Relaxed structures from a DFT study of these cases:
- As in place of one Ti atom in the top plane of the Ti(0001) surface
- As in place of one Ti atom 2.2 Å below the Ti(0001) surface
- As in place of one Ti atom 4.5 Å below the Ti(0001) surface

They can include metastable forms, forms that only their symmetry keeps from distorting, and reference structures, such as a clean host or a free molecule. Many lattices were held, and may come from another functional. Learned potentials proposed many of the starting structures, and made any amorphous part.

A slab (1 As and 41 Ti atoms), relaxed in rev-vdW-DF2 with the first 14 atoms held:
42
Lattice="7.7096 0 0 -3.8548 6.6767 0 0 0 25" pbc="T T F"
Ti 6.058 0.318 5.5
Ti 1.101 1.272 5.5
Ti 3.855 2.225 5.5
Ti -1.101 3.179 5.5
Ti 1.652 4.133 5.5
Ti 4.405 5.087 5.5
Ti -0.551 6.041 5.5
Ti 4.406 0.636 7.805
Ti -0.551 1.59 7.805
Ti 2.203 2.543 7.805
Ti 4.956 3.497 7.805
Ti 0 4.451 7.805
Ti 2.753 5.405 7.805
Ti -2.203 6.359 7.805
Ti 6.06 0.31 10.15
Ti 1.104 1.277 10.142
Ti 3.86 2.221 10.143
Ti -1.101 3.179 10.129
Ti 1.659 4.138 10.15
Ti 4.399 5.09 10.15
Ti -0.556 6.039 10.142
Ti 4.411 0.623 12.423
Ti -0.56 1.593 12.42
Ti 2.213 2.551 12.423
Ti 4.967 3.503 12.421
Ti 0.003 4.439 12.421
Ti -2.213 6.361 12.423
Ti 2.756 5.405 12.49
Ti 6.091 0.271 14.802
Ti 1.109 1.308 14.757
Ti 3.886 2.2 14.757
Ti -1.1 3.177 14.773
Ti 1.678 4.182 14.802
Ti 4.353 5.081 14.802
Ti -0.585 6.027 14.757
Ti 4.453 0.572 16.904
Ti -0.546 1.525 16.916
Ti 2.237 2.613 16.904
Ti 4.903 3.525 16.915
Ti 0.055 4.483 16.915
Ti -2.278 6.35 16.904
As 2.756 5.404 17.186

A slab (1 As and 41 Ti atoms), relaxed in rev-vdW-DF2 with the first 14 atoms held:
42
Lattice="7.7096 0 0 -3.8548 6.6767 0 0 0 25" pbc="T T F"
Ti 6.058 0.318 5.5
Ti 1.101 1.272 5.5
Ti 3.855 2.225 5.5
Ti -1.101 3.179 5.5
Ti 1.652 4.133 5.5
Ti 4.405 5.087 5.5
Ti -0.551 6.041 5.5
Ti 4.406 0.636 7.805
Ti -0.551 1.59 7.805
Ti 2.203 2.543 7.805
Ti 4.956 3.497 7.805
Ti 0 4.451 7.805
Ti 2.753 5.405 7.805
Ti -2.203 6.359 7.805
Ti 3.842 2.213 10.135
Ti 1.653 4.153 10.135
Ti 4.426 5.078 10.134
Ti -0.548 6.04 10.127
Ti 6.052 0.341 10.167
Ti 1.089 1.253 10.167
Ti -1.074 3.175 10.168
Ti 4.343 0.621 12.434
Ti 2.174 2.613 12.402
Ti 4.916 3.433 12.403
Ti 0.025 4.516 12.435
Ti 2.835 5.398 12.402
Ti -2.152 6.307 12.434
Ti -0.546 1.589 12.46
As -0.545 6.04 14.678
Ti 6 0.259 14.757
Ti 1.189 1.244 14.757
Ti 3.848 2.174 14.792
Ti -1.113 3.262 14.757
Ti 1.621 4.169 14.793
Ti 4.464 5.1 14.791
Ti -0.544 1.588 16.81
Ti 4.35 0.532 16.912
Ti 2.173 2.599 16.948
Ti 4.931 3.436 16.948
Ti -0.053 4.555 16.913
Ti 2.829 5.406 16.947
Ti -2.077 6.355 16.913

A slab (1 As and 41 Ti atoms), relaxed in rev-vdW-DF2 with the first 14 atoms held:
42
Lattice="7.7096 0 0 -3.8548 6.6767 0 0 0 25" pbc="T T F"
Ti 6.058 0.318 5.5
Ti 1.101 1.272 5.5
Ti 3.855 2.225 5.5
Ti -1.101 3.179 5.5
Ti 1.652 4.133 5.5
Ti 4.405 5.087 5.5
Ti -0.551 6.041 5.5
Ti 4.406 0.636 7.805
Ti -0.551 1.59 7.805
Ti 2.203 2.543 7.805
Ti 4.956 3.497 7.805
Ti 0 4.451 7.805
Ti 2.753 5.405 7.805
Ti -2.203 6.359 7.805
Ti 3.778 2.228 10.129
Ti 1.693 4.198 10.129
Ti 4.442 5.02 10.129
Ti -0.551 6.041 10.109
Ti 6.121 0.343 10.155
Ti 1.049 1.314 10.155
Ti -1.111 3.111 10.155
Ti 4.408 0.642 12.368
Ti 2.109 2.577 12.436
Ti 4.973 3.399 12.435
Ti 0.003 4.445 12.367
Ti 2.829 5.469 12.435
Ti -2.211 6.358 12.367
As -0.551 1.589 12.455
Ti 5.969 0.511 14.736
Ti 0.977 1.098 14.737
Ti 3.713 2.183 14.732
Ti -0.89 3.158 14.736
Ti 1.685 4.277 14.731
Ti 4.512 4.984 14.731
Ti -0.552 6.04 14.738
Ti 2.056 2.564 16.789
Ti 5.011 3.36 16.79
Ti 2.843 5.52 16.788
Ti 4.385 0.651 16.931
Ti 0.023 4.458 16.932
Ti -2.209 6.332 16.931
Ti -0.551 1.589 17.041
